Relaxed structures from a DFT study of a neutral Al atom on Si's site in Cl-covered Si(001)-2×1

They can include metastable forms and reference structures, such as a clean host or a free molecule. Learned potentials proposed many of the starting structures, and made any amorphous part.

A slab (AlCl16H32Si223, net moment 1 μB), relaxed in r2SCAN+rVV10 with the first 64 atoms held:
272
Lattice="15.3748 0 0 0 15.3748 0 0 0 32.5" pbc="T T F"
H 1.133 1.922 6
H 2.711 1.922 6
H 4.977 1.922 6
H 6.554 1.922 6
H 8.82 1.922 6
H 10.398 1.922 6
H 12.664 1.922 6
H 14.242 1.922 6
H 1.133 5.766 6
H 2.711 5.766 6
H 4.977 5.766 6
H 6.554 5.766 6
H 8.82 5.766 6
H 10.398 5.766 6
H 12.664 5.766 6
H 14.242 5.766 6
H 1.133 9.609 6
H 2.711 9.609 6
H 4.977 9.609 6
H 6.554 9.609 6
H 8.82 9.609 6
H 10.398 9.609 6
H 12.664 9.609 6
H 14.242 9.609 6
H 1.133 13.453 6
H 2.711 13.453 6
H 4.977 13.453 6
H 6.554 13.453 6
H 8.82 13.453 6
H 10.398 13.453 6
H 12.664 13.453 6
H 14.242 13.453 6
Si 0 1.922 6.968
Si 3.844 1.922 6.968
Si 7.687 1.922 6.968
Si 11.531 1.922 6.968
Si 0 5.766 6.968
Si 3.844 5.766 6.968
Si 7.687 5.766 6.968
Si 11.531 5.766 6.968
Si 0 9.609 6.968
Si 3.844 9.609 6.968
Si 7.687 9.609 6.968
Si 11.531 9.609 6.968
Si 0 13.453 6.968
Si 3.844 13.453 6.968
Si 7.687 13.453 6.968
Si 11.531 13.453 6.968
Si 0 0 8.327
Si 3.844 0 8.327
Si 7.687 0 8.327
Si 11.531 0 8.327
Si 0 3.844 8.327
Si 3.844 3.844 8.327
Si 7.687 3.844 8.327
Si 11.531 3.844 8.327
Si 0 7.687 8.327
Si 3.844 7.687 8.327
Si 7.687 7.687 8.327
Si 11.531 7.687 8.327
Si 0 11.531 8.327
Si 3.844 11.531 8.327
Si 7.687 11.531 8.327
Si 11.531 11.531 8.327
Si 1.922 0.001 9.681
Si 5.766 0 9.687
Si 9.609 0 9.681
Si 13.453 0 9.688
Si 1.922 3.844 9.681
Si 5.766 3.844 9.687
Si 9.609 3.844 9.682
Si 13.453 3.844 9.688
Si 1.922 7.688 9.681
Si 5.766 7.687 9.687
Si 9.609 7.687 9.682
Si 13.453 7.688 9.687
Si 1.922 11.53 9.681
Si 5.766 11.531 9.688
Si 9.609 11.531 9.681
Si 13.453 11.531 9.687
Si 1.922 1.922 11.038
Si 5.765 1.922 11.048
Si 9.609 1.922 11.038
Si 13.454 1.922 11.048
Si 1.922 5.766 11.036
Si 5.765 5.766 11.048
Si 9.609 5.766 11.038
Si 13.453 5.766 11.048
Si 1.922 9.609 11.038
Si 5.765 9.609 11.048
Si 9.609 9.609 11.038
Si 13.453 9.609 11.048
Si 1.922 13.453 11.033
Si 5.765 13.453 11.048
Si 9.609 13.453 11.036
Si 13.454 13.453 11.048
Si 0.007 1.922 12.402
Si 3.838 1.923 12.402
Si 7.694 1.922 12.402
Si 11.525 1.923 12.401
Si 0.007 5.765 12.401
Si 3.837 5.766 12.401
Si 7.694 5.766 12.401
Si 11.525 5.766 12.401
Si 0.006 9.609 12.402
Si 3.837 9.61 12.402
Si 7.693 9.609 12.401
Si 11.525 9.609 12.402
Si 0.008 13.452 12.399
Si 3.835 13.454 12.399
Si 7.694 13.453 12.4
Si 11.524 13.453 12.4
Si 3.83 0 13.758
Si 7.697 0 13.76
Si 11.522 -0.001 13.76
Si 0.012 3.844 13.76
Si 3.832 3.846 13.76
Si 7.697 3.844 13.761
Si 11.522 3.844 13.761
Si 0.012 7.686 13.76
Si 3.832 7.687 13.76
Si 7.697 7.687 13.761
Si 11.522 7.688 13.761
Si 0.013 11.532 13.759
Si 3.83 11.534 13.758
Si 7.697 11.532 13.76
Si 11.522 11.532 13.76
Si 0.014 15.372 13.757
Si 1.922 0.002 15.143
Si 9.61 0.001 15.139
Si 1.922 3.846 15.142
Si 5.764 3.846 15.097
Si 9.61 3.845 15.139
Si 13.455 3.845 15.097
Si 1.922 7.687 15.142
Si 5.764 7.688 15.097
Si 9.609 7.686 15.139
Si 13.454 7.686 15.097
Si 1.922 11.531 15.143
Si 5.762 11.536 15.093
Si 9.609 11.531 15.139
Si 13.455 11.534 15.095
Si 5.763 15.373 15.094
Si 13.457 15.37 15.093
Si 5.759 1.92 16.441
Si 13.462 1.916 16.439
Si 5.757 9.615 16.44
Si 13.46 9.611 16.442
Si 1.922 1.925 16.51
Si 9.61 1.924 16.509
Si 1.922 5.766 16.512
Si 5.765 5.767 16.45
Si 9.61 5.766 16.511
Si 13.454 5.765 16.451
Si 1.922 9.608 16.51
Si 9.609 9.607 16.509
Si 1.922 13.454 16.51
Si 5.764 13.455 16.45
Si 9.61 13.453 16.51
Si 13.455 13.452 16.451
Si 3.875 1.926 17.839
Si 7.648 1.922 17.825
Si 11.574 1.917 17.822
Si 15.344 1.925 17.839
Si 3.876 5.767 17.841
Si 7.656 5.768 17.837
Si 11.563 5.764 17.837
Si 15.344 5.766 17.841
Si 3.875 9.608 17.839
Si 7.645 9.616 17.823
Si 11.57 9.61 17.826
Si 15.344 9.607 17.839
Si 3.874 13.454 17.841
Si 7.657 13.456 17.837
Si 11.562 13.452 17.838
Si 15.345 13.454 17.841
Si 3.89 0.004 19.198
Si 7.641 0.008 19.198
Si 11.578 0.004 19.198
Si 15.33 0.003 19.198
Si 3.896 3.846 19.203
Si 7.64 3.84 19.194
Si 11.582 3.832 19.191
Si 15.325 3.845 19.203
Si 3.895 7.688 19.203
Si 7.637 7.699 19.192
Si 11.58 7.691 19.196
Si 15.324 7.687 19.203
Si 3.89 11.53 19.198
Si 7.641 11.529 19.198
Si 11.578 11.525 19.199
Si 15.329 11.53 19.198
Si 9.613 3.811 20.419
Si 9.606 7.728 20.421
Si 1.922 0.003 20.463
Si 9.61 0.002 20.458
Si 1.923 3.844 20.458
Si 1.922 7.689 20.459
Si 1.922 11.531 20.463
Si 9.609 11.535 20.458
Si 5.766 0.007 20.648
Si 13.454 0.005 20.648
Si 5.765 11.529 20.649
Si 13.454 11.528 20.649
Si 5.772 3.855 20.658
Si 13.449 3.852 20.657
Si 5.77 7.682 20.657
Si 13.449 7.679 20.658
Si 1.923 1.925 21.79
Si 9.611 1.928 21.794
Si 1.923 5.767 21.781
Si 1.922 9.608 21.79
Si 9.609 9.609 21.796
Si 1.922 13.454 21.788
Si 9.61 13.456 21.786
Al 9.61 5.766 21.87
Si 5.773 1.929 22.044
Si 13.448 1.927 22.044
Si 5.772 9.608 22.045
Si 13.447 9.605 22.045
Si 5.766 13.456 22.035
Si 13.454 13.454 22.036
Si 5.756 5.769 22.074
Si 13.464 5.765 22.074
Si 0.096 1.925 23.279
Si 3.75 1.926 23.278
Si 7.792 1.943 23.287
Si 11.43 1.941 23.288
Si 0.116 5.766 23.271
Si 3.73 5.768 23.271
Si 0.095 9.608 23.279
Si 3.749 9.609 23.278
Si 7.79 9.596 23.289
Si 11.429 9.594 23.288
Si 0.097 13.454 23.278
Si 3.748 13.455 23.278
Si 7.785 13.457 23.272
Si 11.434 13.455 23.272
Si 7.706 5.773 23.38
Si 11.514 5.767 23.38
Si 0.715 0.003 24.491
Si 3.131 0.003 24.491
Si 8.402 0.007 24.487
Si 10.82 0.004 24.487
Si 0.717 3.846 24.495
Si 3.131 3.846 24.494
Si 8.395 3.86 24.541
Si 10.828 3.856 24.543
Si 0.715 7.688 24.494
Si 3.129 7.688 24.494
Si 8.392 7.681 24.546
Si 10.826 7.677 24.543
Si 0.714 11.531 24.491
Si 3.131 11.531 24.491
Si 8.4 11.533 24.488
Si 10.819 11.53 24.487
Cl 0.009 0.001 26.424
Cl 3.839 0 26.423
Cl 3.85 3.85 26.422
Cl 0 3.85 26.423
Cl 3.849 7.683 26.422
Cl 15.372 7.685 26.422
Cl 0.008 11.533 26.424
Cl 3.837 11.533 26.424
Cl 7.694 11.561 26.42
Cl 11.527 11.557 26.419
Cl 7.695 15.356 26.419
Cl 11.528 15.353 26.419
Cl 7.733 3.736 26.491
Cl 11.487 3.73 26.494
Cl 7.734 7.81 26.496
Cl 11.488 7.803 26.493

A slab (AlCl16H32Si223, net moment 0.8 μB), relaxed in r2SCAN+rVV10 with the first 64 atoms held:
272
Lattice="15.3748 0 0 0 15.3748 0 0 0 32.5" pbc="T T F"
H 1.133 1.922 6
H 2.711 1.922 6
H 4.977 1.922 6
H 6.554 1.922 6
H 8.82 1.922 6
H 10.398 1.922 6
H 12.664 1.922 6
H 14.242 1.922 6
H 1.133 5.766 6
H 2.711 5.766 6
H 4.977 5.766 6
H 6.554 5.766 6
H 8.82 5.766 6
H 10.398 5.766 6
H 12.664 5.766 6
H 14.242 5.766 6
H 1.133 9.609 6
H 2.711 9.609 6
H 4.977 9.609 6
H 6.554 9.609 6
H 8.82 9.609 6
H 10.398 9.609 6
H 12.664 9.609 6
H 14.242 9.609 6
H 1.133 13.453 6
H 2.711 13.453 6
H 4.977 13.453 6
H 6.554 13.453 6
H 8.82 13.453 6
H 10.398 13.453 6
H 12.664 13.453 6
H 14.242 13.453 6
Si 0 1.922 6.968
Si 3.844 1.922 6.968
Si 7.687 1.922 6.968
Si 11.531 1.922 6.968
Si 0 5.766 6.968
Si 3.844 5.766 6.968
Si 7.687 5.766 6.968
Si 11.531 5.766 6.968
Si 0 9.609 6.968
Si 3.844 9.609 6.968
Si 7.687 9.609 6.968
Si 11.531 9.609 6.968
Si 0 13.453 6.968
Si 3.844 13.453 6.968
Si 7.687 13.453 6.968
Si 11.531 13.453 6.968
Si 0 0 8.327
Si 3.844 0 8.327
Si 7.687 0 8.327
Si 11.531 0 8.327
Si 0 3.844 8.327
Si 3.844 3.844 8.327
Si 7.687 3.844 8.327
Si 11.531 3.844 8.327
Si 0 7.687 8.327
Si 3.844 7.687 8.327
Si 7.687 7.687 8.327
Si 11.531 7.687 8.327
Si 0 11.531 8.327
Si 3.844 11.531 8.327
Si 7.687 11.531 8.327
Si 11.531 11.531 8.327
Si 1.922 0 9.682
Si 5.766 0 9.687
Si 9.609 0 9.682
Si 13.453 0 9.684
Si 1.922 3.844 9.682
Si 5.765 3.844 9.688
Si 9.609 3.844 9.682
Si 13.453 3.844 9.687
Si 1.922 7.687 9.682
Si 5.766 7.687 9.688
Si 9.609 7.687 9.682
Si 13.453 7.687 9.687
Si 1.922 11.531 9.682
Si 5.766 11.531 9.688
Si 9.609 11.531 9.682
Si 13.453 11.531 9.687
Si 1.922 1.921 11.039
Si 5.765 1.921 11.048
Si 9.608 1.922 11.039
Si 13.453 1.919 11.044
Si 1.922 5.765 11.038
Si 5.765 5.766 11.048
Si 9.609 5.766 11.038
Si 13.453 5.766 11.047
Si 1.922 9.609 11.038
Si 5.766 9.609 11.048
Si 9.609 9.609 11.038
Si 13.453 9.609 11.047
Si 1.923 13.453 11.039
Si 5.766 13.453 11.048
Si 9.609 13.453 11.039
Si 13.453 13.456 11.044
Si 0.004 1.918 12.399
Si 3.838 1.922 12.403
Si 7.692 1.922 12.403
Si 11.527 1.919 12.399
Si 0.005 5.765 12.402
Si 3.838 5.766 12.403
Si 7.693 5.766 12.403
Si 11.525 5.766 12.402
Si 0.006 9.609 12.402
Si 3.838 9.609 12.403
Si 7.693 9.608 12.403
Si 11.526 9.61 12.402
Si 0.004 13.456 12.399
Si 3.839 13.453 12.403
Si 7.692 13.453 12.403
Si 11.527 13.457 12.399
Si 0.01 0 13.762
Si 3.834 0 13.763
Si 7.696 0 13.763
Si 11.521 0 13.762
Si 0.004 3.839 13.755
Si 3.834 3.844 13.761
Si 7.696 3.844 13.762
Si 11.525 3.84 13.754
Si 0.009 7.687 13.761
Si 3.834 7.688 13.762
Si 7.696 7.687 13.762
Si 11.522 7.688 13.761
Si 0.005 11.535 13.754
Si 3.835 11.531 13.762
Si 7.696 11.53 13.761
Si 11.526 11.536 13.754
Si 1.923 0 15.143
Si 5.765 0 15.104
Si 9.608 0 15.143
Si 13.453 0 15.101
Si 1.915 3.837 15.13
Si 5.765 3.848 15.104
Si 9.615 3.838 15.13
Si 13.452 3.843 15.099
Si 1.921 7.687 15.14
Si 5.765 7.687 15.103
Si 9.61 7.687 15.14
Si 13.453 7.687 15.101
Si 1.916 11.537 15.13
Si 5.766 11.526 15.104
Si 9.616 11.537 15.13
Si 13.454 11.531 15.099
Si 1.923 1.924 16.507
Si 5.765 1.924 16.454
Si 9.607 1.923 16.507
Si 13.452 1.922 16.451
Si 1.914 5.755 16.494
Si 5.765 5.769 16.459
Si 9.616 5.754 16.494
Si 13.452 5.765 16.451
Si 1.914 9.62 16.494
Si 5.765 9.606 16.459
Si 9.616 9.62 16.494
Si 13.453 9.609 16.451
Si 1.923 13.451 16.507
Si 5.765 13.45 16.453
Si 9.607 13.451 16.507
Si 13.452 13.452 16.45
Si 3.874 1.927 17.843
Si 7.656 1.926 17.843
Si 11.559 1.923 17.837
Si 15.345 1.924 17.836
Si 3.855 5.769 17.825
Si 7.675 5.769 17.825
Si 11.559 5.767 17.837
Si 15.344 5.768 17.837
Si 3.855 9.605 17.825
Si 7.676 9.604 17.825
Si 11.56 9.606 17.837
Si 15.345 9.606 17.837
Si 3.874 13.447 17.843
Si 7.656 13.447 17.843
Si 11.56 13.449 17.836
Si 15.346 13.451 17.837
Si 3.888 0 19.199
Si 7.641 -0.001 19.199
Si 15.332 0.001 19.192
Si 11.574 3.845 19.197
Si 15.331 3.846 19.196
Si 3.891 3.854 19.201
Si 7.639 3.853 19.2
Si 3.847 7.688 19.171
Si 7.682 7.687 19.171
Si 11.584 7.686 19.204
Si 15.32 7.687 19.204
Si 3.89 11.521 19.2
Si 7.638 11.52 19.2
Si 11.573 11.527 19.196
Si 15.33 11.528 19.196
Si 11.572 15.373 19.191
Si 1.921 0 20.464
Si 1.922 3.849 20.464
Si 9.607 3.847 20.464
Si 1.91 7.687 20.452
Si 9.619 7.685 20.452
Si 1.922 11.525 20.463
Si 9.607 11.524 20.463
Si 9.609 15.373 20.464
Si 5.765 -0.001 20.649
Si 13.452 -0.001 20.633
Si 13.452 3.845 20.642
Si 13.452 7.686 20.643
Si 13.452 11.528 20.642
Si 5.765 3.845 20.659
Al 5.765 7.685 20.665
Si 5.765 11.528 20.658
Si 1.92 1.925 21.79
Si 9.61 1.923 21.789
Si 1.93 5.769 21.797
Si 9.6 5.767 21.797
Si 1.928 9.606 21.797
Si 9.599 9.604 21.796
Si 1.919 13.45 21.789
Si 9.609 13.448 21.789
Si 5.765 1.919 22.043
Si 13.453 1.917 22.026
Si 13.453 5.766 22.038
Si 13.451 9.607 22.037
Si 5.764 13.455 22.043
Si 13.451 13.455 22.026
Si 5.765 5.71 22.115
Si 5.763 9.664 22.115
Si 0.088 1.919 23.272
Si 3.742 1.927 23.282
Si 7.788 1.927 23.282
Si 11.441 1.919 23.273
Si 3.742 5.743 23.31
Si 7.788 5.743 23.31
Si 0.096 5.763 23.278
Si 11.434 5.763 23.278
Si 0.095 9.609 23.278
Si 3.741 9.628 23.309
Si 7.787 9.628 23.308
Si 11.433 9.609 23.278
Si 3.741 13.445 23.281
Si 7.787 13.445 23.281
Si 0.088 13.454 23.273
Si 11.441 13.453 23.272
Si 0.705 -0.001 24.488
Si 3.121 -0.001 24.488
Si 10.824 -0.001 24.488
Si 0.685 3.836 24.5
Si 3.094 3.831 24.522
Si 8.437 3.831 24.522
Si 10.846 3.836 24.501
Si 0.708 7.686 24.496
Si 3.125 7.686 24.505
Si 8.404 7.686 24.505
Si 10.821 7.686 24.496
Si 0.682 11.536 24.501
Si 3.092 11.541 24.521
Si 8.435 11.54 24.521
Si 10.844 11.536 24.5
Si 8.408 15.373 24.488
Cl -0.001 0 26.421
Cl 7.702 -0.001 26.422
Cl 11.575 3.833 26.425
Cl 15.33 3.834 26.425
Cl 3.818 7.686 26.445
Cl 7.711 7.687 26.444
Cl 11.537 7.686 26.426
Cl 15.367 7.687 26.426
Cl 11.573 11.538 26.425
Cl 15.328 11.54 26.425
Cl 3.827 15.372 26.422
Cl 11.53 15.373 26.421
Cl 3.799 3.813 26.456
Cl 7.73 3.815 26.455
Cl 3.799 11.556 26.454
Cl 7.729 11.558 26.454

A slab (AlCl16H32Si223, net moment 0.9 μB), relaxed in r2SCAN+rVV10 with the first 64 atoms held:
272
Lattice="15.3748 0 0 0 15.3748 0 0 0 32.5" pbc="T T F"
H 1.133 1.922 6
H 2.711 1.922 6
H 4.977 1.922 6
H 6.554 1.922 6
H 8.82 1.922 6
H 10.398 1.922 6
H 12.664 1.922 6
H 14.242 1.922 6
H 1.133 5.766 6
H 2.711 5.766 6
H 4.977 5.766 6
H 6.554 5.766 6
H 8.82 5.766 6
H 10.398 5.766 6
H 12.664 5.766 6
H 14.242 5.766 6
H 1.133 9.609 6
H 2.711 9.609 6
H 4.977 9.609 6
H 6.554 9.609 6
H 8.82 9.609 6
H 10.398 9.609 6
H 12.664 9.609 6
H 14.242 9.609 6
H 1.133 13.453 6
H 2.711 13.453 6
H 4.977 13.453 6
H 6.554 13.453 6
H 8.82 13.453 6
H 10.398 13.453 6
H 12.664 13.453 6
H 14.242 13.453 6
Si 0 1.922 6.968
Si 3.844 1.922 6.968
Si 7.687 1.922 6.968
Si 11.531 1.922 6.968
Si 0 5.766 6.968
Si 3.844 5.766 6.968
Si 7.687 5.766 6.968
Si 11.531 5.766 6.968
Si 0 9.609 6.968
Si 3.844 9.609 6.968
Si 7.687 9.609 6.968
Si 11.531 9.609 6.968
Si 0 13.453 6.968
Si 3.844 13.453 6.968
Si 7.687 13.453 6.968
Si 11.531 13.453 6.968
Si 0 0 8.327
Si 3.844 0 8.327
Si 7.687 0 8.327
Si 11.531 0 8.327
Si 0 3.844 8.327
Si 3.844 3.844 8.327
Si 7.687 3.844 8.327
Si 11.531 3.844 8.327
Si 0 7.687 8.327
Si 3.844 7.687 8.327
Si 7.687 7.687 8.327
Si 11.531 7.687 8.327
Si 0 11.531 8.327
Si 3.844 11.531 8.327
Si 7.687 11.531 8.327
Si 11.531 11.531 8.327
Si 1.922 0 9.679
Si 5.766 0 9.688
Si 9.609 0 9.682
Si 13.452 0 9.688
Si 1.922 3.844 9.682
Si 5.765 3.844 9.688
Si 9.609 3.844 9.682
Si 13.453 3.844 9.688
Si 1.922 7.687 9.681
Si 5.766 7.687 9.688
Si 9.609 7.687 9.682
Si 13.453 7.688 9.688
Si 1.922 11.531 9.682
Si 5.766 11.53 9.688
Si 9.609 11.531 9.682
Si 13.453 11.531 9.688
Si 1.922 1.92 11.034
Si 5.766 1.922 11.048
Si 9.609 1.922 11.037
Si 13.452 1.922 11.049
Si 1.922 5.766 11.038
Si 5.766 5.765 11.049
Si 9.609 5.766 11.038
Si 13.452 5.766 11.049
Si 1.922 9.608 11.038
Si 5.766 9.609 11.049
Si 9.609 9.609 11.038
Si 13.452 9.609 11.049
Si 1.922 13.455 11.034
Si 5.767 13.452 11.049
Si 9.609 13.453 11.037
Si 13.452 13.453 11.049
Si 0.007 1.919 12.399
Si 3.836 1.92 12.398
Si 7.694 1.922 12.403
Si 11.523 1.923 12.403
Si 0.006 5.766 12.403
Si 3.837 5.766 12.402
Si 7.694 5.766 12.404
Si 11.524 5.767 12.404
Si 0.007 9.608 12.402
Si 3.838 9.609 12.403
Si 7.694 9.608 12.404
Si 11.525 9.609 12.404
Si 0.008 13.455 12.398
Si 3.837 13.455 12.399
Si 7.695 13.451 12.403
Si 11.524 13.453 12.403
Si 0.01 0 13.76
Si 3.833 0 13.76
Si 7.698 -0.001 13.761
Si 11.521 0.001 13.761
Si 0.014 3.84 13.756
Si 3.829 3.841 13.755
Si 7.698 3.844 13.762
Si 11.52 3.845 13.762
Si 0.009 7.687 13.763
Si 3.834 7.688 13.763
Si 7.698 7.687 13.764
Si 11.52 7.688 13.764
Si 0.015 11.534 13.755
Si 3.83 11.534 13.756
Si 7.699 11.529 13.762
Si 11.52 11.531 13.762
Si 1.922 0 15.14
Si 5.765 0 15.098
Si 9.609 0 15.142
Si 13.453 0 15.098
Si 1.921 3.843 15.14
Si 5.76 3.838 15.091
Si 13.457 3.839 15.091
Si 9.608 3.85 15.147
Si 1.922 7.687 15.143
Si 5.767 7.687 15.103
Si 9.609 7.687 15.146
Si 13.452 7.688 15.103
Si 1.922 11.532 15.14
Si 5.761 11.536 15.091
Si 9.61 11.525 15.147
Si 13.459 11.537 15.09
Si 5.764 1.922 16.447
Si 13.454 1.922 16.447
Si 5.759 5.755 16.441
Si 13.458 5.756 16.442
Si 5.76 9.619 16.441
Si 13.459 9.62 16.44
Si 5.764 13.453 16.447
Si 13.454 13.453 16.447
Si 1.922 1.921 16.508
Si 9.609 1.924 16.508
Si 1.921 5.764 16.509
Si 9.609 5.771 16.521
Si 1.922 9.61 16.509
Si 9.609 9.604 16.52
Si 1.921 13.454 16.508
Si 9.609 13.451 16.508
Si 3.874 1.921 17.837
Si 7.655 1.925 17.836
Si 11.562 1.925 17.836
Si 15.343 1.922 17.837
Si 3.874 5.766 17.838
Si 7.642 5.769 17.834
Si 11.574 5.77 17.835
Si 15.343 5.766 17.838
Si 3.875 9.608 17.838
Si 7.644 9.604 17.835
Si 11.577 9.605 17.833
Si 15.344 9.608 17.837
Si 11.563 13.449 17.836
Si 3.874 13.453 17.837
Si 7.655 13.45 17.836
Si 15.344 13.453 17.837
Si 3.89 0 19.196
Si 7.64 0.001 19.192
Si 11.578 -0.001 19.192
Si 15.328 0 19.196
Si 3.889 3.843 19.196
Si 7.642 3.846 19.197
Si 11.575 3.846 19.197
Si 15.329 3.844 19.196
Si 3.876 7.687 19.201
Si 7.578 7.687 19.181
Si 11.639 7.688 19.181
Si 15.341 7.687 19.201
Si 3.889 11.531 19.196
Si 7.642 11.529 19.197
Si 11.576 11.528 19.197
Si 15.329 11.531 19.196
Si 1.921 0 20.46
Si 9.609 -0.001 20.45
Si 1.921 3.844 20.459
Si 9.608 3.824 20.466
Si 1.921 7.687 20.458
Al 9.609 7.686 20.465
Si 1.922 11.53 20.459
Si 9.61 11.549 20.465
Si 5.767 0 20.646
Si 13.451 0 20.646
Si 5.764 3.844 20.645
Si 13.452 3.844 20.645
Si 5.741 7.687 20.643
Si 13.477 7.687 20.642
Si 5.765 11.53 20.645
Si 13.453 11.53 20.645
Si 1.922 1.922 21.787
Si 9.609 1.904 21.789
Si 9.608 5.692 21.838
Si 1.921 5.766 21.786
Si 1.921 9.608 21.786
Si 9.609 9.682 21.837
Si 1.921 13.452 21.787
Si 9.609 13.469 21.788
Si 5.767 1.923 22.038
Si 13.45 1.922 22.038
Si 5.768 5.763 22.041
Si 13.449 5.763 22.041
Si 5.768 9.611 22.041
Si 13.45 9.61 22.041
Si 5.767 13.452 22.038
Si 13.45 13.451 22.038
Si 0.096 1.922 23.276
Si 3.747 1.922 23.276
Si 7.786 1.925 23.278
Si 11.431 1.925 23.278
Si 7.775 5.742 23.303
Si 11.441 5.742 23.303
Si 0.096 5.764 23.274
Si 3.746 5.763 23.275
Si 0.096 9.611 23.275
Si 3.746 9.61 23.274
Si 7.776 9.63 23.302
Si 11.442 9.63 23.302
Si 7.786 13.448 23.278
Si 11.431 13.448 23.278
Si 0.096 13.452 23.276
Si 3.747 13.452 23.276
Si 0.713 0 24.489
Si 3.13 0 24.49
Si 8.399 -0.001 24.489
Si 10.819 -0.001 24.489
Si 0.713 3.843 24.491
Si 3.129 3.844 24.491
Si 8.397 3.835 24.529
Si 10.821 3.834 24.528
Si 0.713 7.687 24.487
Si 3.13 7.687 24.488
Si 8.4 7.687 24.483
Si 10.818 7.686 24.483
Si 0.714 11.53 24.491
Si 3.13 11.53 24.491
Si 8.397 11.539 24.527
Si 10.82 11.538 24.527
Cl 0.006 0 26.422
Cl 3.838 -0.001 26.422
Cl 11.523 -0.001 26.423
Cl 0.002 3.843 26.422
Cl 3.84 3.842 26.423
Cl 0.003 7.687 26.42
Cl 3.84 7.687 26.42
Cl 7.712 7.687 26.426
Cl 11.506 7.687 26.426
Cl 0.003 11.532 26.423
Cl 3.841 11.531 26.422
Cl 7.695 15.373 26.423
Cl 7.697 3.773 26.464
Cl 11.52 3.773 26.464
Cl 7.698 11.599 26.463
Cl 11.521 11.599 26.463
